Relaxed structures: F-43m GaP(110) on Fm-3m BaF2(110)

4 cells of GaP(110) on 3 of BaF2(110), with [1-10] along [1-1-2]; the film is strained by −1.9% and −1.9% in the plane and +1.2% along its normal. The learned potential PET-MAD placed the film on the substrate, for up to three pairs of terminations. DFT then relaxed up to 6 Å on each side of the interface, with the rest of the substrate held and the rest of the film rigid, and the same atoms of each slab alone.

The interface (27 Ba, 54 F, 40 Ga and 40 P atoms), relaxed in r2SCAN+rVV10:
161
Lattice="4.3524 6.1552 0 -8.7048 6.1552 0 0 0 51.2" pbc="T T F"
F -6.527 4.73 6.529
F -2.175 4.73 6.529
F 2.177 4.73 6.529
F -6.528 7.579 6.539
F -2.176 7.579 6.539
F 2.176 7.579 6.539
Ba -0.001 0 6.617
Ba -4.354 6.155 6.617
Ba -0.001 6.155 6.617
Ba -2.179 3.079 8.594
Ba 2.174 3.079 8.594
Ba -2.179 9.234 8.594
F 0 1.529 8.674
F -4.354 4.629 8.673
F -0.001 4.629 8.673
F -4.352 7.684 8.674
F 0 7.684 8.674
F -4.354 10.784 8.673
F -2.177 1.545 10.836
F -2.175 4.61 10.836
F 2.177 4.61 10.836
F -6.53 7.7 10.836
F -2.177 7.7 10.836
F -2.176 10.765 10.836
Ba -0.002 0 10.868
Ba -4.354 6.156 10.868
Ba -0.002 6.156 10.868
F 0 1.539 13.034
Ba -2.176 3.078 13.034
Ba 2.176 3.078 13.034
F -4.352 4.616 13.034
F 0 4.616 13.034
F -4.352 7.694 13.034
F 0 7.694 13.034
Ba -2.176 9.233 13.034
F -4.352 10.772 13.034
Ba 0 0 15.21
F -2.176 1.539 15.21
F -6.529 4.616 15.21
F -2.176 4.616 15.21
F 2.176 4.616 15.21
Ba -4.352 6.155 15.21
Ba 0 6.155 15.21
F -6.529 7.694 15.21
F -2.176 7.694 15.21
F 0 1.539 17.386
Ba -2.176 3.078 17.386
Ba 2.176 3.078 17.386
F -4.352 4.616 17.386
F 0 4.616 17.386
F -4.352 7.694 17.386
F 0 7.694 17.386
Ba -2.176 9.233 17.386
F -4.352 10.772 17.386
F 2.141 4.641 19.543
Ba -8.676 6.139 19.548
F -6.523 7.685 19.527
F -2.144 1.536 19.579
F -6.49 4.59 19.59
F -2.181 4.607 19.558
Ba -4.351 6.143 19.636
Ba -0.036 6.177 19.588
F -2.216 7.704 19.579
Ba 2.149 3.143 21.646
F -4.376 10.734 21.638
Ba -2.175 3.028 21.732
F 0.051 7.711 21.692
F 0.089 1.524 21.775
F -0.09 4.632 21.822
Ba -2.166 9.194 21.808
F -4.228 4.61 21.873
F -4.544 7.701 21.865
F -2.144 7.057 23.277
F -6.573 5.002 23.477
F 2.22 4.674 23.615
F 2.128 7.59 23.689
Ba 4.259 6.132 23.839
Ba 0.093 6.096 24.004
Ba -4.393 6.184 24.036
F -1.97 4.74 25.24
F -6.414 7.519 25.246
P -4.838 4.323 26.741
P 1.658 4.356 26.71
P -2.676 7.433 26.73
P -0.553 1.264 26.784
Ga -7.065 8.185 26.941
Ga -2.653 5.104 27.009
Ga -0.659 8.3 27.347
Ga 3.658 5.215 27.397
Ga -1.453 1.943 28.83
P -1.468 4.26 28.833
Ga -5.783 5.032 28.782
Ga 0.742 4.966 28.795
P -5.843 7.352 28.784
Ga -3.63 8.059 28.793
P 0.706 7.306 28.902
P -3.627 10.39 28.902
P -0.387 1.185 30.789
P -4.748 4.269 30.772
P 1.784 4.252 30.786
Ga -2.54 5.007 30.793
P -2.582 7.332 30.781
Ga -6.882 8.079 30.777
Ga -0.389 8.097 30.828
Ga -4.727 11.171 30.83
Ga -1.452 1.93 32.741
P -1.471 4.251 32.741
Ga -5.804 5.007 32.741
Ga 0.724 5.007 32.741
P -5.823 7.329 32.741
P 0.705 7.329 32.741
Ga -3.628 8.085 32.741
P -3.647 10.407 32.741
P -0.383 1.174 34.685
P -4.735 4.251 34.685
P 1.793 4.251 34.685
Ga -2.54 5.007 34.685
P -2.559 7.329 34.685
Ga -6.893 8.085 34.685
Ga -0.364 8.085 34.685
Ga -4.716 11.162 34.685
Ga -1.452 1.93 36.629
P -1.471 4.251 36.629
Ga -5.804 5.007 36.629
Ga 0.724 5.007 36.629
P -5.823 7.329 36.629
P 0.705 7.329 36.629
Ga -3.628 8.085 36.629
P -3.647 10.407 36.629
P -0.383 1.174 38.574
P -4.735 4.251 38.574
P 1.793 4.251 38.574
Ga -2.54 5.007 38.574
P -2.559 7.329 38.574
Ga -6.893 8.085 38.574
Ga -0.364 8.085 38.574
Ga -4.716 11.162 38.574
Ga -1.466 1.942 40.488
P -1.492 4.266 40.533
Ga -5.819 5.019 40.488
Ga 0.71 5.019 40.488
P -5.844 7.344 40.533
P 0.684 7.344 40.533
Ga -3.643 8.097 40.488
P -3.668 10.422 40.533
P -0.384 1.178 42.43
P -4.736 4.255 42.43
P 1.793 4.255 42.43
P -2.56 7.333 42.43
Ga -2.536 5.009 42.536
Ga -6.888 8.086 42.536
Ga -0.36 8.086 42.536
Ga -4.712 11.164 42.536
Ga -1.765 2.153 44.007
Ga -6.117 5.23 44.007
Ga 0.411 5.23 44.007
Ga -3.941 8.308 44.007
P -1.614 4.355 44.627
P -5.967 7.432 44.627
P 0.562 7.432 44.627
P -3.79 10.51 44.627

The strained slab of F-43m GaP(110) alone (40 Ga and 40 P atoms), relaxed in r2SCAN+rVV10:
80
Lattice="4.3524 6.1552 0 -8.7048 6.1552 0 0 0 32" pbc="T T F"
P -0.536 1.264 7.033
P -4.889 4.34 7.03
P 1.639 4.342 7.031
P -2.713 7.419 7.031
Ga -2.864 5.217 7.649
Ga 3.664 5.217 7.65
Ga -0.688 8.294 7.649
Ga 1.488 2.14 7.65
Ga -1.458 1.918 9.122
Ga -5.809 4.995 9.12
Ga 0.718 4.995 9.121
Ga -3.633 8.072 9.121
P -1.482 4.242 9.223
P -5.833 7.319 9.223
P 0.694 7.32 9.223
P -3.657 10.397 9.223
P -0.41 1.174 11.123
P -4.763 4.252 11.123
P 1.767 4.252 11.123
P -2.586 7.329 11.123
Ga -2.561 5.005 11.168
Ga -6.913 8.082 11.168
Ga -0.385 8.082 11.168
Ga -4.737 11.159 11.168
Ga -1.459 1.915 13.083
P -1.478 4.237 13.083
Ga -5.812 4.993 13.083
Ga 0.717 4.993 13.083
P -5.83 7.314 13.083
P 0.698 7.314 13.083
Ga -3.635 8.07 13.083
P -3.654 10.392 13.083
P -0.39 1.159 15.028
P -4.742 4.237 15.028
P 1.786 4.237 15.028
Ga -2.547 4.993 15.027
P -2.566 7.314 15.028
Ga -6.9 8.07 15.027
Ga -0.371 8.07 15.027
Ga -4.723 11.148 15.027
Ga -1.459 1.915 16.972
P -1.478 4.237 16.972
Ga -5.812 4.993 16.972
Ga 0.717 4.993 16.972
P -5.83 7.314 16.972
P 0.698 7.314 16.972
Ga -3.635 8.07 16.972
P -3.654 10.392 16.972
P -0.39 1.159 18.916
P -4.742 4.237 18.916
P 1.786 4.237 18.916
Ga -2.547 4.993 18.916
P -2.566 7.314 18.916
Ga -6.9 8.07 18.916
Ga -0.371 8.07 18.916
Ga -4.723 11.148 18.916
Ga -1.474 1.927 20.831
Ga -5.826 5.005 20.831
Ga 0.703 5.005 20.831
Ga -3.65 8.083 20.831
P -1.499 4.252 20.876
P -5.851 7.33 20.876
P 0.677 7.33 20.876
P -3.675 10.407 20.876
P -0.391 1.163 22.773
P -4.743 4.241 22.773
P 1.785 4.241 22.773
P -2.567 7.319 22.773
Ga -2.543 4.994 22.879
Ga -6.895 8.072 22.879
Ga -0.367 8.072 22.879
Ga -4.719 11.149 22.879
Ga -1.772 2.138 24.349
Ga -6.125 5.216 24.349
Ga 0.404 5.216 24.349
Ga -3.948 8.293 24.349
P -1.621 4.34 24.97
P -5.974 7.418 24.97
P 0.555 7.418 24.97
P -3.797 10.495 24.97
